Relaxed structures from a DFT study of the gas-phase ligand exchange Ga(C2H5)3 + SiH2Cl2 → Ga(C2H5)2Cl + SiH2ClCH2CH3

They can include metastable forms and fragments. Learned potentials proposed many of the starting structures.

The products' complex (6 C, 2 Cl, 1 Ga, 17 H and 1 Si atoms, singlet), relaxed in ωB97X-D3(BJ):
27
pbc="F F F"
Ga -0.692 1.577 0.274
C 0.532 -2.384 -1.248
H -0.404 -1.835 -1.433
H 0.847 -2.796 -2.224
C 0.334 -3.505 -0.22
H 1.262 -4.077 -0.06
H 0.023 -3.102 0.757
H -0.443 -4.214 -0.547
C -2.132 0.756 1.326
H -3 1.437 1.274
H -1.824 0.743 2.386
C -2.527 -0.646 0.855
H -3.356 -1.065 1.449
H -1.682 -1.349 0.933
H -2.842 -0.639 -0.201
C 0.421 3.17 0.544
H 0.726 3.206 1.604
H -0.229 4.05 0.388
C 1.64 3.239 -0.38
H 2.321 2.389 -0.21
H 1.341 3.204 -1.439
H 2.224 4.162 -0.225
Cl 1.186 -0.188 1.014
Si 1.826 -1.157 -0.745
H 3.072 -1.832 -0.306
H 2.132 -0.099 -1.724
Cl -0.755 0.954 -1.843
